Relaxed point defects in MgAlBO4 (P1)

Each is one defect in a periodic cell, named by the atoms that it adds and removes. Nearby atoms may have rearranged, and its site needn't be the most stable one. Unless it was free, the lattice is the bulk crystal's, which may come from another functional.

N in place of one O atom (Al32B32Mg32NO127, charge +2, atomic moments summing to 0.7 μB), loosely relaxed in r2SCAN:
224
Lattice="8.6736 0.013 5.6514 8.6849 -0.0004 -5.6686 0.0143 19.6426 0.0232" pbc="T T T"
O 7.558 0.892 -4.271
B 10.45 0.913 -4.271
Al 8.663 2.756 -4.291
Mg 6.587 7.527 -4.252
O 9.716 4.252 -4.203
O 7.635 5.687 -4.184
B 9.042 5.768 -4.212
O 9.572 9.199 -4.213
B 10.289 10.54 -4.233
O 7.541 10.633 -4.222
Mg 8.63 12.546 -4.232
O 9.806 14.197 -4.24
O 7.649 15.549 -4.239
B 9.087 15.617 -4.24
Mg 6.58 17.456 -4.243
O 9.767 19.153 -4.248
Mg 10.814 7.519 -4.069
O 5.433 1.554 -3.106
O 9.774 1.553 -3.111
O 5.421 6.324 -3.042
O 9.705 6.301 -2.978
O 9.839 11.236 -3.041
O 5.493 11.281 -3.011
O 5.374 16.226 -3.035
O 9.717 16.227 -3.041
Al 8.669 0.04 -2.853
Al 6.542 4.825 -2.87
Al 10.859 4.828 -2.847
Al 13.136 9.729 -2.755
Al 4.393 9.809 -2.847
Al 8.628 9.791 -2.781
Al 6.527 14.759 -2.824
Al 10.861 14.75 -2.826
O 7.696 3.299 -2.739
O 12.032 3.307 -2.746
O 7.513 8.319 -2.574
O 11.876 8.334 -2.553
O 7.68 13.284 -2.606
O 12.014 13.273 -2.622
O 7.538 18.219 -2.62
O 11.878 18.222 -2.625
B 4.025 3.971 -1.459
O 5.437 4.004 -1.514
B 8.363 3.975 -1.45
O 9.775 3.984 -1.509
B 12.706 3.981 -1.462
O 14.117 3.999 -1.527
O 3.342 5.317 -1.504
O 7.676 5.307 -1.506
O 12.02 5.31 -1.508
Mg 4.475 6.915 -1.485
O 3.26 0.583 -1.439
O 7.601 0.586 -1.443
O 11.94 0.586 -1.447
Mg 6.458 2.233 -1.438
Mg 10.797 2.23 -1.441
Mg 15.139 2.239 -1.45
Mg 8.715 7.006 -1.381
Mg 13.055 7.008 -1.385
B 6.927 8.908 -1.383
O 5.455 8.975 -1.406
O 9.797 9.035 -1.393
B 11.24 8.958 -1.378
O 14.153 9.003 -1.399
O 3.293 10.352 -1.418
O 7.598 10.359 -1.377
O 11.993 10.368 -1.422
Mg 10.816 12.019 -1.405
Mg 6.492 12.072 -1.417
Mg 15.125 12.061 -1.394
B 3.967 13.883 -1.397
B 8.311 13.897 -1.406
B 12.642 13.89 -1.411
O 5.406 13.955 -1.396
O 9.748 13.952 -1.411
O 14.081 13.962 -1.417
O 3.248 15.292 -1.394
O 7.59 15.312 -1.413
O 11.925 15.3 -1.417
Mg 4.403 16.958 -1.41
Mg 8.75 16.965 -1.413
Mg 13.081 16.962 -1.416
B 2.573 18.826 -1.411
B 6.913 18.83 -1.416
B 11.253 18.831 -1.421
O 5.47 18.921 -1.414
O 9.81 18.92 -1.418
O 14.149 18.926 -1.424
O 3.463 3.277 -0.228
O 7.797 3.274 -0.226
O 12.144 3.272 -0.236
O 16.484 3.274 -0.244
O 7.527 8.342 -0.186
O 16.2 8.337 -0.233
O 11.855 8.365 -0.178
O 3.335 13.264 -0.184
O 7.681 13.296 -0.205
O 12.012 13.28 -0.215
O 16.349 13.289 -0.212
O 3.198 18.221 -0.205
O 7.539 18.226 -0.21
O 11.878 18.226 -0.214
O 16.216 18.229 -0.218
Al 4.62 9.824 -0.072
Al 4.327 0.047 -0.028
Al 8.668 0.049 -0.032
Al 13.01 0.048 -0.038
Mg 2.181 4.88 -0.001
Mg 6.509 4.884 -0.009
Mg 10.855 4.868 -0.011
Mg 15.199 4.869 -0.027
Al 8.709 9.797 0.014
Al 13.021 9.801 0.021
Al 17.262 9.818 0.013
Al 2.184 14.754 0.02
Al 6.54 14.778 0.008
Al 10.864 14.755 0.004
Al 15.2 14.762 0.004
O 1.107 1.551 0.233
O 5.445 1.564 0.229
O 9.786 1.561 0.226
O 14.126 1.561 0.219
O 1.119 11.232 0.233
O 5.504 11.342 0.239
O 9.85 11.281 0.233
O 14.154 11.291 0.229
O 1.033 16.225 0.227
O 5.375 16.245 0.22
O 9.717 16.233 0.217
O 14.047 16.234 0.214
O 0.954 6.443 0.308
O 9.606 6.414 0.28
O 13.958 6.416 0.261
O 5.228 6.485 0.282
O 3.158 8.956 0.561
N 3.069 10.136 1.319
O 3.212 0.894 1.393
B 6.103 0.925 1.392
O 7.551 0.902 1.389
B 10.443 0.924 1.39
O 11.892 0.905 1.385
B 14.783 0.925 1.384
Al 4.32 2.776 1.377
Al 8.654 2.769 1.375
Al 12.996 2.765 1.367
O 14.049 4.255 1.449
B 9.032 5.79 1.447
B 13.383 5.783 1.416
Mg 6.596 7.54 1.445
Mg 10.875 7.532 1.398
O 5.524 9.308 1.444
O 14.099 9.258 1.427
O 7.577 10.679 1.446
B 10.459 10.672 1.436
B 14.789 10.698 1.421
Mg 4.371 12.649 1.443
Mg 8.646 12.558 1.424
Mg 12.965 12.555 1.423
O 5.487 14.236 1.425
O 9.803 14.212 1.423
O 14.139 14.209 1.419
O 3.311 15.55 1.425
B 4.75 15.642 1.424
O 7.65 15.569 1.422
B 9.089 15.628 1.421
O 11.983 15.553 1.419
B 13.421 15.623 1.416
Mg 2.235 17.46 1.422
Mg 6.579 17.476 1.417
Mg 10.917 17.467 1.412
O 5.423 19.165 1.416
O 9.762 19.163 1.413
O 14.101 19.165 1.409
O 5.354 4.286 1.459
O 9.708 4.259 1.466
O 3.266 5.739 1.511
O 7.615 5.71 1.49
O 11.967 5.721 1.489
B 4.678 5.827 1.462
O 9.743 9.267 1.458
O 11.903 10.586 1.454
B 6.149 10.707 1.473
O 5.426 1.566 2.552
O 9.767 1.563 2.552
O 9.728 6.345 2.649
O 5.453 11.307 2.633
O 9.844 11.291 2.644
O 5.373 16.248 2.625
O 9.716 16.237 2.623
O 5.385 6.361 2.654
Al 4.322 0.048 2.81
Al 8.664 0.049 2.808
Al 13.003 0.052 2.804
Al 6.514 4.857 2.805
Al 10.855 4.853 2.801
Al 8.625 9.855 2.819
Al 6.535 14.779 2.842
Al 10.864 14.763 2.835
O 7.687 3.315 2.92
O 12.03 3.319 2.921
O 7.534 18.227 3.04
O 11.873 18.229 3.036
O 7.545 8.356 3.056
O 7.667 13.292 3.055
O 12.007 13.283 3.062
O 11.855 8.342 3.178
B 11.124 9.211 3.974
O 9.775 4.007 4.147
O 7.595 0.591 4.217
Mg 10.789 2.243 4.218
B 8.361 3.986 4.197
O 7.68 5.319 4.151
B 6.901 8.924 4.249
Mg 8.742 16.968 4.249
B 6.907 18.836 4.244
O 9.804 18.927 4.242
Mg 8.718 7.012 4.262
O 9.81 9.079 4.257
O 7.591 10.386 4.251
Mg 10.764 12.086 4.267
B 8.293 13.896 4.256
O 9.736 13.958 4.259
O 7.581 15.315 4.26
Al 8.662 0.052 5.628
